Relaxed structures from a DFT study of Cr on S's site in free-standing monolayer 2H-WS2

They can include metastable forms and reference structures, such as a clean host or a free molecule. Learned potentials proposed many of the starting structures, and made any amorphous part.

A slab (CrS71W36, charge -1, net moment 3 μB), relaxed in r2SCAN+rVV10:
108
Lattice="19.0199 0 0 -9.5099 16.4717 0 0 0 19" pbc="T T F"
S 0 1.83 7.741
S 3.206 1.815 7.785
S 15.817 1.816 7.787
S -1.59 4.612 7.787
S 1.59 4.613 7.786
S 0 7.344 7.844
S -7.895 15.534 7.786
S -4.734 15.544 7.844
S 4.735 15.545 7.844
S 7.895 15.533 7.785
S 6.35 1.831 7.862
S 9.511 1.831 7.879
S 12.672 1.831 7.862
S 4.761 4.579 7.856
S 7.928 4.576 7.88
S 11.093 4.576 7.88
S 14.26 4.579 7.856
S -3.175 7.328 7.862
S 3.176 7.328 7.862
S 6.342 7.322 7.88
S 9.51 7.32 7.887
S 12.679 7.322 7.881
S -4.755 10.065 7.879
S -1.586 10.073 7.871
S 1.587 10.073 7.871
S 4.756 10.065 7.879
S 7.925 10.063 7.88
S 11.096 10.063 7.881
S -6.336 12.802 7.862
S -3.164 12.806 7.871
S 0 12.811 7.875
S 3.165 12.806 7.871
S 6.337 12.802 7.862
S 9.511 12.804 7.856
S -1.578 15.554 7.871
S 1.579 15.554 7.871
W -0.001 0.008 9.294
W -1.575 2.741 9.298
W 1.579 2.74 9.293
W 3.165 0.003 9.367
W 6.34 -0.001 9.422
W 9.51 -0.002 9.438
W 12.681 -0.001 9.422
W 15.856 0.003 9.368
W 4.742 2.739 9.402
W 7.922 2.743 9.439
W 11.1 2.743 9.439
W 14.279 2.739 9.402
W -3.158 5.481 9.403
W 0 5.484 9.368
W 3.158 5.481 9.402
W 6.335 5.487 9.435
W 9.51 5.489 9.446
W 12.685 5.487 9.435
W -4.751 8.233 9.439
W -1.584 8.235 9.422
W 1.585 8.235 9.422
W 4.751 8.233 9.439
W 7.924 8.236 9.446
W 11.097 8.236 9.446
W -6.339 10.985 9.439
W -3.168 10.981 9.438
W 0 10.981 9.436
W 3.169 10.981 9.438
W 6.34 10.985 9.439
W 9.51 10.987 9.435
W -7.926 13.741 9.402
W -4.754 13.727 9.422
W -1.585 13.726 9.436
W 1.586 13.726 9.436
W 4.755 13.727 9.422
W 7.927 13.741 9.402
S 3.083 1.826 10.926
S 15.938 1.826 10.927
S -1.538 4.502 10.927
S 1.538 4.5 10.925
S -7.965 15.636 10.926
S 7.966 15.634 10.926
S 6.314 1.828 10.984
S 9.511 1.828 11.001
S 12.707 1.828 10.985
S 4.731 4.561 10.975
S 7.917 4.571 11.003
S 11.103 4.571 11.003
S 14.289 4.561 10.975
S -3.155 7.298 10.985
S 0.001 7.293 10.964
S 3.156 7.298 10.984
S 6.333 7.315 11.002
S 9.51 7.32 11.009
S 12.688 7.315 11.003
S -4.753 10.066 11.001
S -1.583 10.058 10.996
S 1.584 10.058 10.996
S 4.754 10.066 11.001
S 7.926 10.075 11.003
S 11.095 10.075 11.003
S -6.352 12.835 10.985
S -3.175 12.816 10.996
S 0.001 12.811 10.999
S 3.176 12.816 10.996
S 6.352 12.835 10.984
S 9.51 12.839 10.975
S -4.779 15.571 10.964
S -1.592 15.559 10.996
S 1.593 15.559 10.996
S 4.78 15.57 10.964
Cr 0.01 1.826 11.259

A slab (CrS71W36, charge -1, net moment 5 μB), relaxed in r2SCAN+rVV10:
108
Lattice="19.0199 0 0 -9.5099 16.4717 0 0 0 19" pbc="T T F"
S 0.002 1.83 7.67
S 3.214 1.812 7.707
S 15.811 1.814 7.712
S -1.59 4.599 7.724
S 1.591 4.607 7.717
S -7.915 15.541 7.725
S 7.911 15.537 7.721
S 6.352 1.831 7.789
S 9.511 1.83 7.805
S 12.67 1.831 7.79
S 4.764 4.581 7.783
S 7.93 4.576 7.808
S 11.093 4.576 7.809
S 14.259 4.58 7.788
S -3.175 7.324 7.792
S -0.001 7.335 7.776
S 3.176 7.328 7.788
S 6.344 7.322 7.809
S 9.512 7.321 7.817
S 12.679 7.321 7.812
S -4.758 10.063 7.81
S -1.587 10.067 7.801
S 1.585 10.068 7.799
S 4.758 10.064 7.807
S 7.926 10.063 7.811
S 11.095 10.063 7.813
S -6.341 12.804 7.794
S -3.166 12.803 7.8
S -0.001 12.808 7.802
S 3.165 12.803 7.798
S 6.34 12.803 7.792
S 9.511 12.805 7.791
S -4.739 15.542 7.773
S 4.736 15.542 7.772
S -1.579 15.552 7.797
S 1.578 15.552 7.796
W -0.01 0.027 9.231
W 1.602 2.727 9.214
W 17.427 2.716 9.225
W 3.164 0.011 9.298
W 15.854 0.007 9.298
W 4.743 2.738 9.33
W 14.279 2.737 9.334
W -3.157 5.482 9.332
W 0.002 5.47 9.303
W 3.159 5.486 9.326
W -7.929 13.745 9.337
W 4.755 13.725 9.349
W 7.927 13.744 9.336
W -3.171 16.469 9.348
W 3.17 16.468 9.348
W 7.924 2.743 9.365
W 11.098 2.742 9.366
W 6.338 5.486 9.362
W 9.511 5.488 9.376
W 12.684 5.485 9.365
W -4.75 8.231 9.37
W -1.585 8.23 9.352
W 1.586 8.231 9.35
W 4.751 8.232 9.366
W 7.925 8.235 9.376
W 11.097 8.235 9.378
W -6.341 10.985 9.37
W -3.169 10.978 9.367
W 0 10.978 9.363
W 3.168 10.978 9.365
W 6.341 10.985 9.368
W 9.51 10.987 9.368
W -4.756 13.726 9.351
W -1.586 13.725 9.362
W 1.585 13.724 9.361
W 0 16.468 9.363
S 3.097 1.824 10.858
S 6.317 1.827 10.91
S 9.51 1.826 10.927
S 12.703 1.825 10.911
S 15.923 1.818 10.862
S -1.533 4.482 10.867
S 1.538 4.486 10.864
S 4.73 4.564 10.899
S 7.918 4.569 10.93
S 11.103 4.569 10.932
S 14.291 4.561 10.904
S -3.154 7.295 10.917
S 0.001 7.287 10.892
S 3.156 7.296 10.913
S 6.333 7.313 10.93
S 9.51 7.319 10.939
S 12.688 7.313 10.933
S -4.753 10.065 10.931
S -1.582 10.055 10.924
S 1.583 10.055 10.922
S 4.753 10.065 10.928
S 7.925 10.074 10.933
S 11.094 10.074 10.934
S -6.352 12.836 10.916
S -3.175 12.815 10.923
S 0 12.81 10.925
S 3.175 12.814 10.921
S 6.35 12.834 10.914
S 9.51 12.841 10.908
S -7.969 15.642 10.855
S -4.779 15.571 10.89
S -1.593 15.557 10.921
S 1.592 15.557 10.92
S 4.777 15.568 10.89
S 7.96 15.637 10.858
Cr 0.027 2.113 11.33

A slab (CrS71W36, charge -1, net moment 3 μB), relaxed in HSE06:
108
Lattice="18.9535 0 0 -9.4768 16.4142 0 0 0 19" pbc="T T F"
S 0 1.824 7.713
S 3.193 1.81 7.752
S 6.327 1.825 7.823
S 9.477 1.825 7.838
S 12.627 1.825 7.822
S 15.761 1.81 7.751
S -1.585 4.596 7.751
S 1.585 4.596 7.752
S 4.745 4.563 7.818
S 7.9 4.56 7.84
S 11.054 4.56 7.839
S 14.209 4.563 7.817
S -3.164 7.302 7.822
S 0 7.316 7.807
S 3.165 7.302 7.823
S 6.32 7.297 7.84
S 9.477 7.295 7.846
S 12.634 7.297 7.839
S -4.739 10.03 7.838
S -1.58 10.037 7.831
S 1.581 10.037 7.831
S 4.74 10.03 7.838
S 7.897 10.028 7.84
S 11.057 10.028 7.84
S -6.314 12.758 7.823
S -3.154 12.762 7.831
S 0 12.767 7.834
S 3.154 12.762 7.831
S 6.315 12.758 7.823
S 9.477 12.759 7.818
S -7.868 15.48 7.752
S -4.72 15.492 7.808
S -1.573 15.5 7.831
S 1.573 15.5 7.83
S 4.72 15.492 7.806
S 7.869 15.479 7.751
W 0 0.003 9.257
W 3.153 0.004 9.329
W 15.801 0.003 9.327
W -1.576 2.734 9.257
W 1.577 2.734 9.257
W 0 5.464 9.328
W 6.318 -0.001 9.379
W 9.477 -0.001 9.393
W 12.636 -0.001 9.377
W 4.727 2.731 9.361
W 7.894 2.734 9.394
W 11.06 2.734 9.393
W 14.227 2.731 9.359
W -3.149 5.464 9.359
W 3.149 5.464 9.36
W 6.314 5.469 9.391
W 9.477 5.47 9.401
W 12.64 5.469 9.39
W -4.735 8.205 9.393
W -1.579 8.207 9.378
W 1.579 8.207 9.378
W 4.735 8.205 9.394
W 7.896 8.208 9.401
W 11.058 8.207 9.401
W -6.318 10.946 9.394
W -3.158 10.943 9.393
W 0 10.943 9.391
W 3.158 10.943 9.393
W 6.318 10.946 9.394
W 9.477 10.947 9.391
W -7.898 13.691 9.361
W -4.738 13.679 9.379
W -1.579 13.678 9.391
W 1.58 13.678 9.391
W 4.739 13.679 9.378
W 7.899 13.691 9.36
S 3.081 1.821 10.884
S 6.294 1.822 10.937
S 12.66 1.822 10.935
S 15.873 1.821 10.882
S -1.538 4.493 10.882
S 1.538 4.493 10.882
S 4.717 4.547 10.928
S 14.237 4.547 10.926
S -3.146 7.275 10.936
S 0 7.269 10.916
S 3.146 7.275 10.936
S -1.578 10.024 10.946
S 1.578 10.024 10.946
S -6.328 12.787 10.936
S -3.164 12.771 10.946
S 0 12.767 10.949
S 3.165 12.771 10.946
S 6.329 12.788 10.936
S 9.477 12.791 10.928
S -4.761 15.515 10.917
S -1.586 15.504 10.946
S 1.587 15.505 10.946
S 4.761 15.516 10.916
S -7.933 15.571 10.883
S 7.934 15.571 10.882
S 9.477 1.822 10.951
S 7.89 4.556 10.953
S 11.064 4.556 10.953
S 6.311 7.291 10.953
S 9.477 7.295 10.958
S 12.643 7.29 10.953
S -4.737 10.031 10.951
S 4.737 10.032 10.951
S 7.898 10.039 10.953
S 11.056 10.039 10.953
Cr -0.001 1.825 11.287

A slab (CrS71W36, charge -1, net moment 5 μB), relaxed in HSE06:
108
Lattice="18.9535 0 0 -9.4768 16.4142 0 0 0 19" pbc="T T F"
S 0.001 1.825 7.643
S 3.196 1.815 7.681
S 15.761 1.817 7.684
S -1.584 4.582 7.692
S 1.584 4.588 7.688
S 4.747 4.565 7.747
S 14.209 4.564 7.749
S 0 7.309 7.735
S 3.164 7.301 7.748
S -6.316 12.761 7.748
S 6.316 12.76 7.747
S 9.477 12.762 7.745
S -7.88 15.485 7.681
S -4.723 15.495 7.734
S 4.722 15.494 7.733
S 7.878 15.483 7.679
S 6.327 1.828 7.75
S 9.477 1.826 7.765
S 12.628 1.828 7.751
S 7.901 4.562 7.767
S 11.054 4.562 7.768
S -3.163 7.299 7.751
S 6.321 7.298 7.766
S 9.478 7.296 7.773
S 12.634 7.297 7.768
S -4.74 10.03 7.765
S -1.581 10.035 7.756
S 1.58 10.035 7.755
S 4.74 10.03 7.763
S 7.898 10.03 7.766
S 11.057 10.029 7.766
S -3.155 12.763 7.756
S -0.001 12.767 7.758
S 3.154 12.763 7.755
S -1.574 15.502 7.755
S 1.573 15.502 7.755
W -0.005 0.013 9.181
W 1.587 2.721 9.19
W 17.372 2.713 9.196
W 3.153 0.013 9.257
W 6.318 0 9.304
W 9.477 -0.001 9.318
W 12.636 0 9.304
W 15.8 0.011 9.257
W 4.729 2.732 9.291
W 7.895 2.735 9.321
W 11.059 2.735 9.321
W 14.226 2.732 9.293
W -3.149 5.464 9.29
W 0.001 5.46 9.263
W 3.15 5.466 9.287
W 6.316 5.47 9.318
W 9.477 5.471 9.329
W 12.639 5.47 9.32
W -4.734 8.205 9.321
W -1.579 8.205 9.306
W 1.579 8.206 9.304
W 4.735 8.206 9.319
W 7.897 8.209 9.327
W 11.058 8.209 9.328
W -6.318 10.948 9.32
W -3.158 10.943 9.318
W 0 10.942 9.315
W 3.158 10.943 9.317
W 6.318 10.948 9.319
W 9.477 10.949 9.317
W -7.899 13.695 9.287
W -4.74 13.68 9.304
W -1.58 13.679 9.315
W 1.579 13.679 9.315
W 4.739 13.68 9.302
W 7.898 13.694 9.286
S 3.091 1.819 10.819
S 15.863 1.815 10.821
S -1.537 4.487 10.821
S 1.54 4.49 10.819
S 0.001 7.27 10.845
S -4.762 15.517 10.842
S 4.761 15.515 10.841
S -7.937 15.577 10.808
S 7.932 15.574 10.809
S 6.298 1.822 10.864
S 9.477 1.822 10.878
S 12.656 1.821 10.865
S 14.236 4.55 10.858
S 4.718 4.551 10.855
S 7.891 4.557 10.881
S 11.063 4.557 10.882
S -3.145 7.276 10.865
S 3.146 7.277 10.863
S 6.311 7.293 10.879
S 9.477 7.297 10.886
S 12.643 7.292 10.881
S -4.737 10.033 10.877
S -1.577 10.024 10.871
S 1.578 10.024 10.87
S 4.737 10.033 10.875
S 7.898 10.041 10.879
S 11.056 10.041 10.88
S -6.329 12.79 10.863
S -3.164 12.772 10.87
S 0 12.767 10.873
S 3.164 12.772 10.869
S 6.328 12.789 10.861
S 9.476 12.794 10.853
S -1.586 15.504 10.871
S 1.586 15.504 10.871
Cr 0.019 2.036 11.357

A slab (CrS71W36, charge -2, net moment 4 μB), relaxed in r2SCAN+rVV10:
108
Lattice="19.0199 0 0 -9.5099 16.4717 0 0 0 19" pbc="T T F"
S 0.001 1.827 7.751
S 3.21 1.817 7.792
S 15.811 1.818 7.793
S -1.588 4.613 7.798
S 1.588 4.614 7.797
S -7.887 15.534 7.795
S 7.888 15.535 7.795
S 6.352 1.83 7.877
S 9.511 1.832 7.895
S 12.669 1.831 7.878
S 4.764 4.576 7.874
S 7.929 4.577 7.899
S 11.092 4.577 7.899
S 14.257 4.577 7.874
S -3.177 7.326 7.879
S 0 7.345 7.859
S 3.178 7.326 7.879
S 6.343 7.324 7.899
S 9.51 7.322 7.907
S 12.677 7.325 7.899
S -4.756 10.064 7.897
S -1.587 10.072 7.89
S 1.588 10.072 7.89
S 4.757 10.064 7.898
S 7.927 10.067 7.901
S 11.094 10.067 7.901
S -6.335 12.803 7.878
S -3.164 12.806 7.887
S 0.001 12.809 7.893
S 3.165 12.806 7.888
S 6.336 12.804 7.879
S 9.511 12.808 7.871
S -4.73 15.542 7.856
S 4.731 15.543 7.857
S -1.575 15.553 7.888
S 1.576 15.553 7.889
W 0.001 0.001 9.3
W 1.587 2.738 9.299
W 17.436 2.738 9.3
W 3.171 0.011 9.377
W 6.34 -0.002 9.435
W 12.681 -0.001 9.436
W 15.85 0.012 9.378
W 4.741 2.73 9.413
W 14.28 2.731 9.413
W -3.153 5.477 9.416
W -0.001 5.485 9.378
W 3.154 5.477 9.415
W -1.583 8.232 9.436
W 1.584 8.232 9.436
W -7.925 13.744 9.414
W -4.753 13.728 9.436
W 4.754 13.728 9.436
W 7.927 13.745 9.415
W 9.51 0.002 9.453
W 7.923 2.742 9.454
W 11.098 2.742 9.455
W 6.335 5.49 9.45
W 9.51 5.49 9.463
W 12.685 5.49 9.45
W -4.752 8.232 9.455
W 4.753 8.232 9.455
W 7.924 8.239 9.464
W 11.097 8.239 9.464
W -6.339 10.987 9.455
W -3.17 10.984 9.454
W 0.001 10.978 9.452
W 3.171 10.984 9.454
W 6.34 10.987 9.455
W 9.51 10.997 9.452
W -1.585 13.724 9.451
W 1.587 13.724 9.452
S 3.077 1.826 10.938
S 15.943 1.827 10.938
S -1.535 4.495 10.933
S 1.536 4.495 10.932
S -7.963 15.644 10.935
S 7.964 15.644 10.935
S 6.314 1.827 10.997
S 9.51 1.829 11.016
S 12.707 1.828 10.998
S 4.729 4.555 10.983
S 7.916 4.572 11.016
S 11.104 4.572 11.016
S 14.291 4.555 10.983
S -3.155 7.295 10.997
S 0 7.289 10.975
S 3.156 7.295 10.997
S 6.333 7.316 11.018
S 9.51 7.322 11.024
S 12.688 7.316 11.018
S -4.753 10.065 11.015
S -1.584 10.056 11.008
S 1.585 10.056 11.008
S 4.754 10.066 11.015
S 7.928 10.08 11.017
S 11.093 10.08 11.017
S -6.352 12.839 10.997
S -3.177 12.817 11.01
S 0.001 12.809 11.012
S 3.178 12.817 11.01
S 6.353 12.839 10.997
S 9.511 12.849 10.987
S -4.779 15.57 10.975
S -1.591 15.559 11.008
S 1.592 15.559 11.008
S 4.78 15.571 10.975
Cr 0.005 1.811 11.249

A slab (CrS71W36, charge -2, net moment 2 μB), relaxed in r2SCAN+rVV10:
108
Lattice="19.0199 0 0 -9.5099 16.4717 0 0 0 19" pbc="T T F"
S 0 1.831 7.747
S 3.206 1.816 7.794
S 15.816 1.818 7.796
S -1.591 4.611 7.799
S 1.589 4.614 7.796
S -7.895 15.534 7.8
S 7.894 15.533 7.798
S 6.348 1.832 7.881
S 9.509 1.832 7.899
S 12.671 1.832 7.88
S 4.76 4.578 7.875
S 7.928 4.577 7.901
S 11.092 4.577 7.901
S 14.259 4.578 7.875
S -3.177 7.327 7.88
S -0.001 7.344 7.862
S 3.176 7.328 7.88
S 6.341 7.323 7.901
S 9.51 7.32 7.908
S 12.678 7.322 7.901
S -4.757 10.063 7.901
S -1.586 10.073 7.892
S 1.586 10.073 7.892
S 4.756 10.063 7.9
S 7.925 10.064 7.902
S 11.095 10.064 7.903
S -6.337 12.802 7.881
S -3.166 12.807 7.892
S -0.001 12.81 7.897
S 3.165 12.807 7.891
S 6.336 12.803 7.879
S 9.51 12.804 7.872
S -4.735 15.543 7.862
S 4.734 15.543 7.86
S -1.578 15.555 7.892
S 1.577 15.555 7.891
W -0.001 0.014 9.302
W -1.576 2.737 9.305
W 1.578 2.739 9.3
W 3.164 0.01 9.378
W 6.337 0 9.438
W 12.683 0 9.437
W 15.856 0.009 9.378
W 4.736 2.735 9.416
W 14.283 2.736 9.416
W -3.155 5.48 9.417
W -0.001 5.481 9.379
W 3.153 5.48 9.416
W -1.587 8.232 9.439
W 1.586 8.232 9.439
W -7.928 13.741 9.416
W -4.758 13.727 9.439
W 4.757 13.727 9.437
W 7.928 13.741 9.415
W 9.51 0.002 9.456
W 7.919 2.743 9.456
W 11.1 2.743 9.455
W 6.335 5.488 9.453
W 9.51 5.489 9.464
W 12.685 5.488 9.453
W -4.75 8.23 9.457
W 4.75 8.23 9.456
W 7.923 8.235 9.464
W 11.096 8.235 9.465
W -6.34 10.988 9.457
W -3.17 10.982 9.456
W 0 10.98 9.454
W 3.17 10.982 9.456
W 6.339 10.988 9.456
W 9.51 10.991 9.453
W -1.586 13.726 9.454
W 1.586 13.726 9.454
S 3.077 1.827 10.938
S 15.941 1.826 10.938
S -1.535 4.496 10.937
S 1.534 4.496 10.935
S -7.968 15.641 10.934
S 7.967 15.639 10.933
S 6.309 1.829 10.998
S 9.51 1.83 11.015
S 12.71 1.829 10.997
S 4.727 4.559 10.986
S 7.916 4.572 11.018
S 11.103 4.572 11.017
S 14.292 4.558 10.986
S -3.156 7.295 11
S -0.001 7.288 10.976
S 3.155 7.295 10.999
S 6.331 7.315 11.018
S 9.509 7.32 11.024
S 12.688 7.315 11.019
S -4.754 10.065 11.016
S -1.583 10.057 11.01
S 1.583 10.057 11.01
S 4.754 10.065 11.015
S 7.926 10.077 11.017
S 11.093 10.077 11.017
S -6.354 12.838 10.999
S -3.178 12.818 11.011
S 0 12.81 11.014
S 3.178 12.818 11.01
S 6.354 12.838 10.998
S 9.51 12.843 10.989
S -4.783 15.572 10.976
S -1.593 15.561 11.01
S 1.593 15.561 11.01
S 4.783 15.571 10.975
Cr 0.012 1.827 11.253

A slab (CrS71W36, charge -2, net moment 6 μB), relaxed in r2SCAN+rVV10:
108
Lattice="19.0199 0 0 -9.5099 16.4717 0 0 0 19" pbc="T T F"
S 0.01 1.837 7.673
S 3.231 1.811 7.702
S 15.81 1.814 7.722
S -1.584 4.574 7.747
S 1.6 4.635 7.703
S 7.895 15.533 7.726
S 6.362 1.831 7.794
S 9.514 1.831 7.817
S 12.671 1.83 7.805
S 4.774 4.587 7.789
S 7.938 4.58 7.82
S 11.099 4.578 7.828
S 14.265 4.575 7.809
S -3.173 7.315 7.813
S -0.004 7.337 7.786
S 3.182 7.338 7.796
S 6.351 7.331 7.821
S 9.517 7.325 7.835
S 12.681 7.32 7.835
S -4.761 10.063 7.832
S -1.593 10.066 7.819
S 1.581 10.069 7.811
S 4.758 10.069 7.819
S 7.929 10.069 7.829
S 11.095 10.068 7.836
S -6.348 12.812 7.814
S -3.173 12.803 7.819
S -0.007 12.806 7.816
S 3.157 12.801 7.808
S 6.338 12.804 7.807
S 9.509 12.813 7.812
S -4.742 15.543 7.784
S 1.571 15.549 7.807
S 4.721 15.536 7.774
S -7.928 15.561 7.751
S -1.583 15.55 7.81
W 18.948 0.043 9.249
W 17.428 2.663 9.241
W 1.628 2.768 9.189
W 3.167 0.028 9.309
W 4.753 2.731 9.325
W 14.283 2.727 9.349
W -3.149 5.467 9.35
W 0.023 5.47 9.308
W 3.156 5.493 9.327
W 6.328 16.464 9.304
W 6.337 0.001 9.356
W 7.928 2.744 9.374
W 11.097 2.741 9.38
W 6.344 5.493 9.367
W 9.515 5.491 9.391
W 12.692 5.481 9.384
W -4.748 8.228 9.39
W -1.583 8.227 9.368
W 1.584 8.231 9.358
W 4.756 8.239 9.376
W 7.928 8.24 9.392
W 11.099 8.238 9.398
W -6.344 10.991 9.39
W -3.172 10.979 9.385
W -0.004 10.976 9.377
W 3.167 10.978 9.376
W 6.338 10.985 9.382
W 9.508 10.995 9.386
W -4.761 13.732 9.367
W -1.59 13.724 9.376
W 1.58 13.723 9.372
W 4.745 13.725 9.358
W -7.934 13.757 9.352
W 7.919 13.753 9.352
W -0.003 16.469 9.374
W 3.164 16.463 9.357
S 3.085 1.841 10.862
S 6.318 1.829 10.917
S 9.509 1.826 10.938
S 12.702 1.819 10.923
S 15.919 1.794 10.882
S -1.519 4.456 10.857
S 1.551 4.491 10.862
S 4.734 4.562 10.891
S 7.918 4.572 10.938
S 11.106 4.567 10.946
S 14.299 4.55 10.92
S -3.148 7.287 10.932
S 0.005 7.282 10.902
S 3.158 7.301 10.919
S 6.335 7.315 10.939
S -4.755 10.066 10.949
S -1.584 10.053 10.938
S 1.582 10.052 10.932
S 4.751 10.067 10.94
S 7.924 10.079 10.948
S -6.358 12.847 10.932
S -3.18 12.818 10.937
S -0.004 12.809 10.936
S 3.169 12.812 10.931
S 6.342 12.836 10.925
S 9.506 12.854 10.922
S -4.783 15.579 10.901
S -1.598 15.56 10.93
S 1.586 15.555 10.93
S 4.765 15.563 10.901
S 7.929 15.638 10.884
S -7.992 15.674 10.86
S 9.512 7.321 10.955
S 12.69 7.311 10.951
S 11.092 10.079 10.952
Cr 0.221 1.951 11.327

A slab (CrS71W36, charge -2, net moment 2 μB), relaxed in HSE06:
108
Lattice="18.9535 0 0 -9.4768 16.4142 0 0 0 19" pbc="T T F"
S -0.001 1.825 7.718
S 3.195 1.811 7.759
S 6.327 1.825 7.842
S 12.629 1.825 7.844
S 15.76 1.812 7.765
S -1.586 4.594 7.766
S 1.584 4.597 7.762
S 4.745 4.563 7.836
S 14.209 4.562 7.84
S -3.165 7.301 7.843
S 0 7.315 7.827
S 3.166 7.302 7.841
S -6.315 12.758 7.843
S 6.315 12.759 7.843
S 9.478 12.758 7.836
S -7.869 15.479 7.766
S -4.719 15.489 7.824
S 4.721 15.49 7.827
S 7.868 15.479 7.767
S 9.478 1.825 7.861
S 7.901 4.561 7.862
S 11.054 4.561 7.863
S 6.32 7.297 7.862
S 9.477 7.294 7.87
S 12.635 7.296 7.864
S -4.739 10.028 7.862
S -1.58 10.037 7.854
S 1.581 10.037 7.853
S 4.74 10.029 7.861
S 7.898 10.029 7.863
S 11.057 10.028 7.864
S -3.155 12.762 7.853
S 0.001 12.765 7.858
S 3.156 12.763 7.854
S -1.571 15.501 7.853
S 1.573 15.501 7.854
W 0 0.011 9.264
W 3.153 0.009 9.338
W 15.802 0.009 9.341
W -1.574 2.729 9.268
W 1.578 2.731 9.261
W 0 5.46 9.34
W 6.315 -0.001 9.395
W 9.477 0.001 9.412
W 12.639 -0.001 9.397
W 4.722 2.728 9.373
W 7.893 2.734 9.412
W 11.061 2.734 9.414
W 14.232 2.728 9.377
W -3.145 5.462 9.377
W 3.145 5.463 9.373
W 6.314 5.469 9.409
W 9.477 5.469 9.421
W 12.64 5.468 9.411
W -4.733 8.202 9.414
W -1.581 8.203 9.397
W 1.582 8.203 9.396
W 4.734 8.202 9.412
W 7.896 8.206 9.421
W 11.058 8.206 9.422
W -6.317 10.949 9.414
W -3.158 10.943 9.413
W 0 10.941 9.411
W 3.159 10.943 9.413
W 6.318 10.948 9.413
W 9.477 10.951 9.41
W -7.9 13.691 9.375
W -4.741 13.679 9.396
W -1.58 13.679 9.411
W 1.581 13.679 9.411
W 4.742 13.679 9.397
W 7.902 13.691 9.375
S 3.076 1.822 10.893
S 6.289 1.823 10.949
S 15.878 1.821 10.897
S -1.534 4.487 10.895
S 1.535 4.486 10.891
S 4.713 4.544 10.938
S 14.24 4.544 10.942
S 0.001 7.263 10.929
S 9.477 12.794 10.943
S -4.766 15.517 10.928
S 4.766 15.516 10.931
S -7.936 15.579 10.89
S 7.939 15.577 10.891
S 9.476 1.823 10.967
S 12.664 1.823 10.952
S 7.889 4.556 10.969
S 11.064 4.556 10.971
S -3.145 7.271 10.953
S 3.146 7.271 10.951
S 6.309 7.289 10.969
S 9.477 7.294 10.976
S 12.644 7.29 10.971
S -4.737 10.029 10.968
S -1.577 10.022 10.963
S 1.578 10.022 10.962
S 4.738 10.029 10.967
S 7.899 10.04 10.969
S 11.055 10.041 10.97
S -6.331 12.791 10.951
S -3.167 12.773 10.962
S 0 12.765 10.966
S 3.168 12.772 10.962
S 6.332 12.791 10.951
S -1.587 15.506 10.962
S 1.587 15.506 10.963
Cr 0.015 1.823 11.282

A slab (CrS71W36, charge +1, net moment 5 μB), relaxed in HSE06:
108
Lattice="18.9535 0 0 -9.4768 16.4142 0 0 0 19" pbc="T T F"
S 0.001 1.825 7.558
S 3.165 1.84 7.634
S 15.791 1.84 7.635
S -1.594 4.557 7.635
S 1.597 4.557 7.634
S -7.907 15.492 7.635
S 7.91 15.492 7.635
S 6.319 1.834 7.695
S 9.478 1.831 7.706
S 12.638 1.834 7.695
S 4.746 4.564 7.694
S 7.901 4.564 7.71
S 11.056 4.564 7.711
S 14.21 4.564 7.695
S -3.165 7.291 7.695
S 0.001 7.301 7.678
S 3.168 7.291 7.695
S 6.323 7.296 7.71
S 9.478 7.296 7.716
S 12.634 7.296 7.711
S -4.742 10.029 7.706
S -1.581 10.031 7.695
S 1.584 10.031 7.695
S 4.745 10.029 7.706
S 7.901 10.029 7.711
S 11.056 10.029 7.711
S -6.324 12.764 7.695
S -3.16 12.765 7.695
S 0.002 12.768 7.696
S 3.163 12.765 7.695
S 6.327 12.764 7.695
S 9.478 12.76 7.695
S -4.733 15.501 7.678
S -1.577 15.507 7.695
S 1.58 15.507 7.695
S 4.736 15.501 7.678
W 0.001 0.053 9.143
W -1.533 2.711 9.143
W 1.536 2.711 9.142
W 3.134 0.016 9.201
W 6.312 0.006 9.246
W 12.645 0.006 9.246
W 15.823 0.016 9.202
W 4.721 2.738 9.242
W 14.236 2.738 9.243
W 0.001 5.441 9.201
W -3.149 5.455 9.243
W 3.152 5.455 9.242
W -1.578 8.199 9.246
W 1.581 8.199 9.246
W -7.906 13.695 9.243
W -4.745 13.684 9.246
W 4.748 13.684 9.246
W 7.909 13.695 9.243
W 9.478 0.003 9.257
W 7.893 2.738 9.264
W 11.063 2.738 9.264
W 6.317 5.471 9.266
W 9.478 5.472 9.273
W 12.64 5.471 9.266
W -4.735 8.203 9.265
W 4.738 8.203 9.264
W 7.898 8.208 9.273
W 11.058 8.208 9.273
W -6.32 10.948 9.265
W -3.159 10.943 9.257
W 0.002 10.94 9.253
W 3.162 10.943 9.257
W 6.323 10.948 9.264
W 9.478 10.947 9.266
W -1.581 13.681 9.253
W 1.584 13.681 9.253
S 3.074 1.819 10.759
S 6.296 1.823 10.809
S 9.478 1.823 10.82
S 12.66 1.823 10.809
S 15.882 1.818 10.76
S -1.529 4.489 10.76
S 1.533 4.489 10.759
S 4.724 4.551 10.811
S 7.894 4.557 10.827
S 11.063 4.557 10.828
S 14.232 4.552 10.811
S -3.144 7.277 10.809
S 0.002 7.261 10.785
S 3.147 7.277 10.809
S 6.313 7.294 10.827
S 9.478 7.296 10.833
S 12.643 7.294 10.828
S -4.735 10.033 10.82
S -1.576 10.023 10.809
S 1.579 10.023 10.809
S 4.738 10.033 10.82
S 7.898 10.038 10.828
S 11.058 10.038 10.828
S -6.326 12.788 10.809
S -3.164 12.774 10.809
S 0.002 12.768 10.809
S 3.167 12.774 10.809
S 6.329 12.788 10.809
S 9.478 12.786 10.811
S -4.768 15.521 10.785
S -1.587 15.506 10.809
S 1.59 15.506 10.809
S 4.77 15.521 10.785
S -7.933 15.581 10.76
S 7.936 15.581 10.76
Cr 0.005 1.827 11.442
